Relaxed structures: MgS/Zn0.8125Mg0.1875S0.625Se0.25Te0.125 on Zn0.1875Mg0.8125S(110)

Each layer is strained to the substrate's lattice, and an alloy is one quasirandom cell.

Bulk MgS, strained in its (110) plane (MgS), relaxed in r2SCAN+rVV10:
{"group": "Imm2", "cell": {"a": 3.956, "b": 4.024, "c": 5.595}, "sites": [["Mg", "2a", 0, 0, 0.0014], ["S", "2b", 0, 0.5, 0.2486]]}

Bulk Zn0.8125Mg0.1875S0.625Se0.25Te0.125, strained in its (110) plane (3 Mg, 10 S, 4 Se, 2 Te and 13 Zn atoms), relaxed in r2SCAN+rVV10:
32
Lattice="7.9125 0 0 0 11.19 0 0 0 7.8812" pbc="T T T"
Se 1.947 4.295 0.934
S 5.967 4.335 0.931
Zn 4.003 5.65 0.925
Zn 7.866 5.705 0.939
Zn 0.075 0.166 0.956
Se 1.92 9.708 0.987
Te 5.977 9.739 0.987
Zn 3.852 11.151 1.065
Se 3.985 1.379 3.009
S 7.907 1.364 2.99
Mg 1.922 2.828 3.03
Mg 6.016 2.916 2.953
S 0.058 6.872 2.978
S 3.879 6.859 2.973
Zn 1.954 8.232 2.955
Mg 5.933 8.159 3.172
Zn 7.869 0.023 4.948
Zn 0.025 5.61 4.95
Se 1.949 9.725 4.903
Zn 4.03 11.019 4.883
S 1.945 4.299 4.965
S 5.964 4.326 4.968
Zn 3.927 5.564 4.957
S 5.992 9.769 4.974
Zn 1.825 2.914 6.814
S 0.002 6.981 6.847
S 3.961 6.973 6.845
Zn 5.942 8.275 6.768
Te 3.956 1.472 6.873
S 7.902 1.475 6.857
Zn 6.072 2.974 6.892
Zn 1.978 8.28 6.872

A superlattice of the two layers (38 Mg, 52 S, 8 Se, 4 Te and 26 Zn atoms), relaxed in r2SCAN:
128
Lattice="7.9125 0 0 0 11.19 0 0 0 31.8579" pbc="T T T"
Mg 3.962 5.597 0.934
Mg 0.003 11.188 0.901
S 1.952 4.212 0.989
S 5.966 4.208 0.975
Mg 0 5.647 0.984
S 1.936 9.679 0.988
S 5.98 9.688 1.01
Mg 3.955 11.004 1.19
S 0.002 1.333 2.949
Mg 1.974 2.762 2.963
Mg 5.94 2.761 2.958
S 0.001 6.923 3.048
S 3.955 6.929 2.989
Mg 1.965 8.331 3.023
Mg 5.947 8.323 3.027
S 3.956 1.345 3.071
S 1.98 4.118 4.994
S 5.93 4.115 4.997
Mg 3.955 5.538 4.997
Mg 7.912 5.519 5.03
S 1.977 9.734 5.016
S 5.934 9.737 5.006
Mg 0 11.158 4.984
Mg 3.955 11.151 5.067
S 7.911 1.331 7.012
Mg 1.975 2.748 7.008
Mg 5.934 2.752 7.022
S 3.954 6.919 7.011
S 7.911 6.918 7.025
Mg 1.974 8.339 7.02
Mg 5.935 8.334 6.998
S 3.954 1.342 7.058
S 1.974 4.129 9.013
S 5.933 4.127 9.039
Mg 3.953 5.546 9.033
Mg 7.911 5.544 9.039
S 1.973 9.719 9.032
S 5.934 9.725 8.992
Mg 3.953 11.13 9.046
Mg 7.91 11.142 9.033
S 3.955 1.321 11.047
Mg 1.973 2.722 11.001
Mg 5.932 2.736 11.048
S 3.952 6.929 11.048
S 7.91 6.928 11.046
Mg 5.933 8.342 10.986
S 7.907 1.313 11.063
Mg 1.972 8.352 11.051
S 1.974 4.12 12.982
Mg 0.001 5.513 13.036
Mg 3.946 5.52 13.049
S 5.934 9.736 12.971
S 5.929 4.118 13.057
S 1.97 9.733 13.065
Mg 3.954 11.147 13.072
Mg 7.906 11.161 13.122
Mg 5.933 8.218 14.856
S 3.949 1.407 15.039
Mg 1.971 2.797 15.012
Mg 1.97 8.316 15.046
S 0 1.401 15.133
Mg 5.932 2.832 15.137
S 0.014 6.869 15.058
S 3.934 6.874 15.084
Zn 3.865 0.117 16.976
Te 5.944 9.812 17.031
Zn 0.072 0.182 17.148
Se 1.968 4.275 17.075
S 5.937 4.327 17.092
Zn 3.993 5.656 17.106
Zn 7.866 5.665 17.072
Se 1.954 9.812 17.11
Se 3.974 1.418 19.027
S 7.898 1.419 19.149
Mg 5.996 2.946 19.114
S 0.059 6.937 19.057
S 3.891 6.927 19.101
Zn 1.969 8.302 19.057
Mg 1.922 2.869 19.19
Mg 5.936 8.251 19.226
Zn 4.032 11.07 20.922
Zn 0.023 5.693 21.049
Se 1.952 9.772 21.022
Zn 7.867 0.063 21.08
S 1.944 4.369 21.097
S 5.966 4.393 21.094
Zn 3.93 5.635 21.082
S 5.99 9.809 21.078
Te 3.962 1.518 22.938
Zn 1.834 2.971 22.947
Zn 5.944 8.335 22.895
S 7.907 1.532 22.978
Zn 6.073 3.031 23.01
S 0.005 7.041 22.969
S 3.966 7.031 22.979
Zn 1.985 8.337 23.001
Zn 0.081 0.224 24.948
S 5.971 4.384 24.935
Zn 4.011 5.705 24.935
Zn 7.872 5.758 24.942
Zn 3.853 0.037 25.04
Se 1.956 4.346 24.958
Se 1.927 9.772 24.993
Te 5.977 9.802 25.003
Mg 6.006 2.965 26.948
S 0 1.44 26.968
Se 3.973 1.441 27.003
S 0.055 6.937 26.978
S 3.894 6.929 26.973
Zn 1.96 8.29 26.959
Mg 1.923 2.911 27.077
Mg 5.94 8.244 27.209
Zn 7.874 0.083 28.894
Se 1.949 9.778 28.908
Zn 4.028 11.078 28.873
S 1.951 4.37 29.033
S 5.963 4.385 28.963
Zn 0.019 5.692 28.954
Zn 3.939 5.65 28.954
S 5.995 9.829 29.045
S 7.904 1.508 30.791
Zn 6.068 2.975 30.844
S 3.977 7.077 30.83
Te 3.961 1.475 30.905
Zn 1.838 2.948 30.881
S 7.907 7.076 30.851
Zn 1.983 8.357 30.904
Zn 5.947 8.409 30.915
